Relaxed structures from a DFT study of an O vacancy in amorphous In-Ga-Zn oxide (In:Ga:Zn = 1:1:4)

They can include metastable forms and reference structures, such as a clean host or a free molecule. Learned potentials proposed many of the starting structures, and made any amorphous part.

A periodic cell (Ga12In12O83Zn48), relaxed in r2SCAN:
155
Lattice="12.4607 0 0 0 12.4607 0 0 0 12.4607" pbc="T T T"
O 2.055 2.306 0.002
Zn 3.926 3.026 0.031
O 7.605 7.794 0.048
Zn 5.835 12.063 0.044
Zn 2.33 0.425 0.132
Zn 1.582 5.344 0.069
O 11.149 6.51 0.111
O 2.492 9.755 0.144
Zn 9.368 10.528 0.115
O 7.832 11.682 0.321
Zn 7.617 5.857 0.423
Zn 6.945 2.753 0.528
O 11.513 1.507 0.57
O 3.355 4.811 0.658
O 4.115 0.015 0.82
In 1.78 7.961 0.921
Ga 4.537 6.17 1.01
In 0.184 3.041 1.271
O 5.489 9.885 1.363
Zn 3.683 10.655 1.411
Ga 11.804 12.395 1.408
O 8.539 1.96 1.475
O 5.302 2.846 1.512
O 1.144 11.911 1.515
O 10.609 3.986 1.593
O 10.071 9.292 1.557
Ga 10.624 5.864 1.748
O 6.118 5.72 1.784
Zn 8.414 8.312 1.768
O 8.888 6.376 1.923
Zn 8.073 0.197 2.098
O 3.576 7.288 2.149
Zn 4.665 1.137 2.315
O 1.046 4.679 2.264
Zn 2.857 3.91 2.416
Zn 5.136 8.463 2.668
O 3.04 2.018 2.885
O 6.226 0.229 3.115
In 9.376 3.024 3.092
O 11.289 12.05 3.1
Zn 5.775 3.9 3.212
Zn 7.408 6.139 3.181
Zn 0.5 7.762 3.207
O 7.137 8.679 3.18
O 3.092 10.495 3.219
Ga 1.334 11.038 3.2
Zn 6.719 10.665 3.306
O 11.373 6.491 3.407
O 0.188 2.426 3.503
O 0.171 9.652 3.459
In 10.525 10.124 3.487
O 8.62 11.284 3.468
O 7.691 4.161 3.566
O 4.011 4.742 3.69
Ga 3.481 6.474 4.105
Ga 1.818 1.721 4.169
In 12.447 4.682 4.163
Zn 11.548 0.974 4.394
O 1.655 6.727 4.379
O 4.901 7.58 4.382
O 1.391 12.399 4.545
O 9.584 1.494 4.58
O 10.441 4.082 4.689
Zn 5.86 1.175 4.84
Zn 3.964 10.968 4.84
O 8.124 6.697 4.89
Zn 10.114 7.073 4.986
O 5.859 10.29 5.074
Zn 8.627 12.332 5.136
O 5.635 3.048 5.152
Zn 8.575 4.831 5.243
In 6.606 8.269 5.293
O 10.52 8.955 5.266
Zn 3.824 3.781 5.568
O 2.258 2.631 5.69
O 4.375 0.245 5.787
O 3.458 5.709 6.118
O 0.466 4.844 6.231
O 2.654 10.462 6.21
O 7.141 0.574 6.33
O 11.934 1.34 6.271
In 10.151 2.591 6.401
Zn 1.619 6.422 6.354
Ga 1.425 11.839 6.356
Zn 5.867 11.57 6.572
O 12.345 10.99 6.714
O 9.351 11.439 6.738
O 8.479 3.746 6.769
Zn 12.132 9.114 6.753
Zn 9.362 9.535 6.834
O 10.048 6.339 6.86
In 6.497 3.376 7.132
O 7.74 8.457 7.059
O 6.373 5.523 7.174
O 4.894 8.016 7.236
In 0.857 2.721 7.27
Zn 3.805 1.178 7.434
Ga 4.705 6.205 7.372
Zn 8.073 6.411 7.465
O 1.245 8.002 7.487
Zn 11.044 12.22 7.527
O 4.387 3.132 7.619
Zn 11.529 5.279 7.557
In 3.238 9.189 7.635
O 1.873 0.599 7.721
Zn 8.257 0.183 7.961
O 11.402 3.427 8
O 9.785 1.349 8.142
O 5.156 10.558 8.07
O 10.723 8.934 8.181
Zn 6.308 8.926 8.303
Zn 10.242 7.181 8.736
O 1.843 3.442 9.014
O 3.867 5.782 8.992
O 4.932 0.781 9.082
Ga 3.584 3.948 9.095
O 7.02 3.129 9.195
O 11.9 6.289 9.346
Zn 0.901 0.091 9.37
O 11.553 11.703 9.423
Ga 10.599 2.427 9.475
O 8.611 6.345 9.451
Ga 5.675 11.598 9.499
O 7.482 11.887 9.524
In 0.93 7.742 9.691
O 2.907 8.811 9.651
Zn 10.95 9.965 9.824
O 12.283 1.685 10.023
Ga 5.748 2.139 10.067
Zn 8.227 4.426 10.094
O 6.657 8.689 10.082
O 10.113 3.921 10.506
Zn 3.685 7.012 10.46
O 4.385 3.263 10.622
Zn 8.313 7.898 10.63
Zn 1.155 2.875 10.752
Zn 3.151 10.362 10.842
O 1.831 11.84 10.939
O 9.634 1.439 10.976
Zn 11.369 5.316 11.001
O 12.399 9.059 10.981
Zn 11.23 0.34 11.115
Zn 8.108 0.365 11.101
O 9.662 9.24 11.111
O 5.053 10.847 11.079
O 1.913 6.861 11.382
O 6.417 1.349 11.614
O 0.252 4.196 11.874
O 4.764 7.222 11.983
In 5.915 8.963 11.967
Zn 0.69 10.563 12.002
O 7.888 4.177 12.062
Zn 11.016 8.383 12.326
Zn 9.689 2.918 12.364
O 11.281 11.313 12.441

A periodic cell (Ga12In12O83Zn48), relaxed in HSE06:
155
Lattice="12.4607 0 0 0 12.4607 0 0 0 12.4607" pbc="T T T"
O 2.047 2.307 0.01
Zn 3.913 3.039 0.027
O 7.598 7.797 0.039
Zn 5.833 12.053 0.028
Zn 2.331 0.424 0.14
Zn 1.576 5.356 0.073
O 11.139 6.507 0.116
O 2.488 9.762 0.144
Zn 9.377 10.534 0.115
O 7.841 11.693 0.32
Zn 7.613 5.861 0.428
Zn 6.94 2.755 0.524
O 11.517 1.515 0.591
O 3.342 4.815 0.672
O 4.119 0.006 0.819
In 1.804 7.972 0.919
Ga 4.535 6.166 1.006
In 0.178 3.049 1.271
O 5.481 9.853 1.329
Zn 3.693 10.646 1.417
Ga 11.813 12.399 1.411
O 8.534 1.972 1.483
O 5.297 2.85 1.508
O 1.145 11.919 1.522
O 10.608 3.988 1.618
O 10.067 9.299 1.558
O 6.117 5.733 1.776
Ga 10.626 5.864 1.754
Zn 8.414 8.31 1.755
O 8.893 6.381 1.923
Zn 8.064 0.204 2.095
O 3.604 7.299 2.142
Zn 4.66 1.139 2.304
O 1.03 4.659 2.298
Zn 2.848 3.914 2.432
Zn 5.186 8.441 2.654
O 3.044 2.024 2.909
O 6.226 0.24 3.123
In 9.36 3.024 3.095
O 11.296 12.044 3.097
Zn 5.761 3.891 3.22
Zn 7.418 6.119 3.178
Zn 0.512 7.752 3.21
O 7.164 8.711 3.18
O 3.083 10.506 3.218
Ga 1.328 11.039 3.197
Zn 6.742 10.689 3.345
O 11.384 6.471 3.413
O 0.167 9.652 3.431
O 0.187 2.414 3.508
In 10.534 10.125 3.473
O 8.638 11.296 3.469
O 7.681 4.154 3.566
O 4.009 4.749 3.691
Ga 3.511 6.487 4.101
Ga 1.814 1.716 4.176
In 12.402 4.635 4.158
Zn 11.541 0.974 4.392
O 1.721 6.822 4.393
O 4.981 7.522 4.363
O 9.586 1.502 4.577
O 1.394 12.394 4.551
O 10.42 4.067 4.692
Zn 3.947 10.956 4.846
Zn 5.864 1.172 4.87
O 8.136 6.691 4.884
Zn 10.118 7.078 4.991
O 5.842 10.268 5.068
Zn 8.645 12.332 5.141
O 5.632 3.048 5.171
Zn 8.561 4.821 5.248
O 10.514 8.963 5.245
In 6.642 8.272 5.268
Zn 3.815 3.779 5.568
O 2.239 2.636 5.694
O 4.371 0.236 5.795
O 3.467 5.701 6.122
O 0.454 4.863 6.191
O 2.657 10.462 6.238
O 7.144 0.527 6.321
O 11.924 1.343 6.274
Zn 1.628 6.426 6.325
In 10.142 2.584 6.403
Ga 1.43 11.838 6.359
Zn 5.852 11.547 6.564
O 12.36 10.99 6.726
O 9.366 11.44 6.745
O 8.458 3.714 6.753
Zn 12.142 9.12 6.773
Zn 9.372 9.536 6.826
O 10.046 6.332 6.863
O 7.729 8.471 7.042
In 6.482 3.41 7.144
O 6.374 5.54 7.185
In 0.852 2.707 7.269
O 4.858 8.012 7.255
Zn 3.807 1.166 7.445
Ga 4.7 6.205 7.375
Zn 11.538 5.272 7.544
Zn 8.07 6.437 7.478
O 1.245 7.992 7.502
Zn 11.048 12.22 7.528
O 4.388 3.125 7.628
In 3.217 9.176 7.645
O 1.866 0.599 7.72
Zn 8.263 0.182 7.954
O 11.408 3.421 7.982
O 9.782 1.362 8.143
O 5.157 10.558 8.078
O 10.721 8.934 8.179
Zn 6.289 8.921 8.291
Zn 10.261 7.171 8.727
O 1.839 3.431 9.005
O 3.871 5.767 8.992
O 4.935 0.776 9.087
Ga 3.576 3.941 9.089
O 6.997 3.146 9.195
O 11.911 6.288 9.345
Zn 0.898 0.091 9.375
O 11.552 11.707 9.427
Ga 10.601 2.429 9.471
O 8.617 6.364 9.453
Ga 5.683 11.596 9.497
O 7.481 11.901 9.521
In 0.93 7.738 9.698
O 2.891 8.816 9.651
Zn 10.954 9.964 9.821
O 12.278 1.689 10.022
Ga 5.739 2.141 10.062
Zn 8.223 4.434 10.097
O 6.647 8.698 10.074
O 10.112 3.923 10.491
Zn 3.676 7.003 10.452
O 4.37 3.254 10.616
Zn 8.304 7.921 10.625
Zn 1.146 2.878 10.755
Zn 3.154 10.367 10.845
O 1.831 11.843 10.94
O 9.636 1.444 10.978
Zn 11.368 5.313 11.002
O 12.4 9.054 10.973
Zn 11.227 0.349 11.116
Zn 8.1 0.379 11.099
O 9.667 9.246 11.113
O 5.057 10.842 11.069
O 1.911 6.862 11.375
O 6.409 1.354 11.607
O 0.253 4.199 11.886
O 4.769 7.197 11.968
In 5.902 8.94 11.951
Zn 0.689 10.565 11.992
O 7.893 4.18 12.063
Zn 11.016 8.379 12.322
Zn 9.679 2.917 12.365
O 11.29 11.327 12.443

A periodic cell (Ga12In12O83Zn48), relaxed in r2SCAN:
155
Lattice="12.4607 0 0 0 12.4607 0 0 0 12.4607" pbc="T T T"
Zn 3.834 3.156 0.012
Zn 11.311 8.256 0.046
Zn 5.897 12.075 0.028
Zn 2.409 0.461 0.088
O 7.57 7.817 0.09
O 2.591 9.913 0.126
Zn 9.483 10.515 0.134
O 11.301 11.553 0.065
O 7.882 11.655 0.306
Zn 1.155 5.538 0.404
Zn 6.885 2.768 0.532
Zn 7.644 5.885 0.454
In 2.401 7.956 0.474
O 3.176 4.898 0.691
O 4.186 0.061 0.795
Ga 4.49 6.087 1.099
In 0.016 2.83 1.2
O 0.563 7.378 1.182
Ga 11.941 0.269 1.414
O 5.495 9.87 1.389
O 1.193 11.893 1.432
O 8.471 1.967 1.481
O 5.237 2.914 1.489
Zn 3.747 10.756 1.481
O 10.486 3.913 1.551
O 10.148 9.258 1.554
Ga 10.543 5.815 1.73
O 6.105 5.732 1.769
Zn 8.467 8.316 1.78
O 8.824 6.366 2.008
Zn 8.087 0.178 2.068
O 0.881 4.5 2.22
O 3.561 7.314 2.195
Zn 4.674 1.185 2.307
Zn 2.729 3.862 2.394
Zn 5.2 8.436 2.683
O 3.015 1.989 2.899
O 6.232 0.234 3.103
In 9.287 2.996 3.124
Zn 0.5 7.674 3.121
O 11.484 12.044 3.08
Zn 5.725 3.889 3.23
Zn 7.326 6.162 3.249
O 7.188 8.701 3.199
O 3.064 10.497 3.222
Ga 1.289 11.048 3.156
O 0.22 9.58 3.35
Zn 6.755 10.673 3.306
O 11.319 6.399 3.397
In 10.615 10.139 3.443
O 8.681 11.289 3.435
O 7.629 4.173 3.599
O 3.932 4.707 3.647
O 0.201 2.445 3.746
Ga 3.484 6.452 4.125
Ga 1.844 1.701 4.235
In 12.375 4.603 4.162
O 5.053 7.387 4.32
Zn 11.558 0.939 4.439
O 1.66 6.72 4.356
O 9.595 1.454 4.584
O 1.439 12.367 4.561
O 10.374 4.04 4.704
Zn 5.878 1.16 4.84
Zn 3.932 11 4.824
O 8.125 6.708 4.938
Zn 10.119 7.073 4.95
O 5.83 10.276 5.042
Zn 8.646 12.289 5.129
O 5.613 3.032 5.154
O 10.553 8.955 5.238
Zn 8.569 4.838 5.269
In 6.621 8.293 5.317
Zn 3.816 3.781 5.563
O 4.394 0.235 5.791
O 2.34 2.545 5.786
O 3.466 5.716 6.095
O 0.468 4.814 6.219
O 2.694 10.453 6.247
O 7.159 0.529 6.315
O 11.907 1.288 6.342
Zn 1.598 6.408 6.322
In 10.136 2.551 6.427
Ga 1.441 11.807 6.368
Zn 5.865 11.54 6.559
Zn 12.167 9.079 6.739
O 12.354 10.952 6.662
O 9.376 11.435 6.746
O 8.47 3.705 6.769
O 10.068 6.344 6.845
Zn 9.422 9.529 6.824
In 6.489 3.38 7.129
O 6.407 5.527 7.14
O 7.766 8.504 7.08
O 4.937 8.03 7.187
In 0.85 2.712 7.27
Ga 4.745 6.215 7.317
Zn 3.787 1.207 7.398
Zn 8.089 6.46 7.437
Zn 11.53 5.272 7.548
O 1.282 7.979 7.492
Zn 11.072 12.192 7.514
O 4.395 3.145 7.622
O 1.873 0.579 7.727
In 3.271 9.171 7.655
Zn 8.269 0.164 7.954
O 11.409 3.42 8.008
O 5.22 10.551 8.097
O 9.779 1.341 8.217
O 10.778 8.928 8.188
Zn 6.342 8.918 8.35
Zn 10.242 7.185 8.734
O 3.939 5.776 8.942
O 1.84 3.459 9.011
O 4.938 0.807 9.079
Ga 3.585 3.956 9.086
O 7.002 3.155 9.19
O 11.898 6.295 9.334
Zn 0.927 0.131 9.382
O 8.596 6.394 9.433
O 11.597 11.649 9.385
Ga 10.603 2.448 9.5
Ga 5.716 11.646 9.494
O 7.526 11.914 9.558
In 0.939 7.743 9.691
O 2.946 8.823 9.674
Zn 11.018 9.899 9.875
Zn 8.163 4.505 10.027
O 12.272 1.691 10.091
Ga 5.743 2.166 10.077
O 6.567 8.465 10.115
O 10.029 3.953 10.434
Zn 3.737 6.948 10.4
O 4.402 3.321 10.627
Zn 8.358 7.929 10.695
Zn 1.138 2.98 10.761
Zn 3.185 10.451 10.776
O 1.853 11.876 10.921
Zn 11.178 0.242 10.977
Zn 11.317 5.314 10.958
Zn 8.167 0.403 11.132
O 9.713 1.49 11.138
O 0.041 9.096 11.073
O 5.109 10.855 11.065
O 1.928 6.699 11.232
O 9.745 9.217 11.157
O 6.454 1.367 11.6
O 0.136 4.181 11.932
O 7.807 4.218 12.031
In 5.902 8.973 11.98
O 4.483 7.366 12.127
Zn 0.711 10.661 12.12
Zn 9.529 3.129 12.31
O 2.053 2.315 12.403
O 10.724 6.419 12.457

A periodic cell (Ga12In12O83Zn48), relaxed in HSE06:
155
Lattice="12.4607 0 0 0 12.4607 0 0 0 12.4607" pbc="T T T"
Zn 3.83 3.165 0.003
O 10.76 6.412 0.015
Zn 11.283 8.261 0.024
Zn 5.891 12.066 0.016
Zn 2.407 0.455 0.093
O 7.564 7.816 0.077
O 2.58 9.899 0.124
Zn 9.492 10.531 0.136
O 11.311 11.569 0.063
O 7.886 11.669 0.309
Zn 1.147 5.536 0.43
Zn 6.884 2.768 0.533
Zn 7.641 5.887 0.457
In 2.417 7.947 0.467
O 3.173 4.898 0.703
O 4.184 0.046 0.798
Ga 4.49 6.082 1.096
In 0.013 2.831 1.193
O 0.601 7.368 1.192
Ga 11.95 0.265 1.424
O 5.487 9.844 1.352
O 1.193 11.891 1.444
O 8.469 1.974 1.493
O 5.234 2.914 1.489
Zn 3.751 10.735 1.474
O 10.485 3.912 1.566
O 10.139 9.269 1.557
Ga 10.549 5.81 1.741
O 6.107 5.744 1.76
Zn 8.462 8.315 1.766
O 8.834 6.372 2
Zn 8.078 0.183 2.073
O 0.871 4.476 2.243
O 3.586 7.321 2.18
Zn 4.665 1.182 2.296
Zn 2.728 3.864 2.408
Zn 5.235 8.419 2.663
O 3.022 1.996 2.926
O 6.229 0.241 3.114
In 9.279 2.994 3.126
Zn 0.519 7.679 3.123
O 11.459 12.051 3.076
Zn 5.715 3.877 3.238
Zn 7.342 6.142 3.24
O 7.198 8.722 3.196
O 3.068 10.509 3.22
Ga 1.298 11.044 3.157
O 0.214 9.593 3.342
Zn 6.771 10.69 3.342
O 11.332 6.382 3.402
In 10.619 10.145 3.434
O 8.689 11.296 3.445
O 7.624 4.165 3.592
O 3.934 4.718 3.649
O 0.198 2.434 3.762
Ga 3.511 6.464 4.125
Ga 1.839 1.696 4.244
In 12.339 4.566 4.159
O 5.093 7.369 4.311
Zn 11.548 0.94 4.443
O 1.72 6.812 4.369
O 9.591 1.465 4.589
O 1.435 12.362 4.565
O 10.357 4.029 4.702
Zn 3.926 10.982 4.835
Zn 5.879 1.155 4.868
O 8.134 6.702 4.929
Zn 10.123 7.078 4.953
O 5.823 10.256 5.044
Zn 8.659 12.294 5.138
O 5.613 3.031 5.167
O 10.545 8.964 5.221
Zn 8.556 4.827 5.266
In 6.642 8.29 5.291
Zn 3.811 3.777 5.564
O 4.389 0.226 5.799
O 2.321 2.554 5.789
O 3.476 5.711 6.095
O 0.46 4.834 6.184
O 7.158 0.494 6.314
O 11.898 1.292 6.349
Zn 1.609 6.412 6.297
O 2.695 10.453 6.269
In 10.128 2.55 6.429
Ga 1.445 11.807 6.371
Zn 5.853 11.521 6.557
O 12.368 10.953 6.682
O 8.452 3.683 6.752
O 10.066 6.34 6.847
Zn 12.168 9.087 6.757
Zn 9.422 9.53 6.815
O 9.386 11.437 6.755
In 6.479 3.408 7.137
O 6.407 5.541 7.144
O 7.75 8.511 7.057
O 4.903 8.026 7.204
In 0.845 2.702 7.269
Ga 4.741 6.214 7.32
Zn 3.791 1.194 7.412
Zn 8.086 6.479 7.445
Zn 11.541 5.271 7.535
O 1.277 7.971 7.507
Zn 11.075 12.193 7.517
O 4.4 3.136 7.626
O 1.869 0.577 7.728
In 3.244 9.154 7.657
Zn 8.275 0.167 7.954
O 11.414 3.419 7.99
O 5.22 10.554 8.106
O 9.773 1.359 8.216
O 10.766 8.929 8.186
Zn 6.321 8.916 8.334
Zn 10.257 7.176 8.724
O 3.944 5.761 8.941
O 1.84 3.45 9
O 4.941 0.803 9.087
Ga 3.582 3.947 9.078
O 6.985 3.17 9.188
O 11.907 6.296 9.335
Zn 0.924 0.128 9.387
O 8.601 6.409 9.432
O 11.591 11.659 9.393
Ga 10.606 2.455 9.492
Ga 5.722 11.645 9.495
O 7.524 11.93 9.559
In 0.937 7.739 9.7
O 2.93 8.826 9.667
Zn 11.017 9.903 9.868
Zn 8.165 4.509 10.033
O 12.269 1.7 10.081
Ga 5.739 2.168 10.072
O 6.573 8.495 10.105
O 10.033 3.955 10.424
Zn 3.721 6.937 10.392
O 4.396 3.318 10.617
Zn 8.351 7.949 10.688
Zn 1.139 2.978 10.761
Zn 3.186 10.446 10.782
O 1.852 11.87 10.922
Zn 11.18 0.261 10.98
Zn 11.324 5.307 10.961
Zn 8.157 0.418 11.137
O 9.712 1.497 11.136
O 0.035 9.09 11.062
O 5.11 10.85 11.058
O 1.927 6.709 11.231
O 9.748 9.225 11.161
O 6.443 1.373 11.598
O 0.145 4.179 11.941
O 7.813 4.219 12.033
In 5.892 8.954 11.963
O 4.487 7.347 12.112
Zn 0.71 10.659 12.11
Zn 9.527 3.13 12.311
O 2.062 2.309 12.396
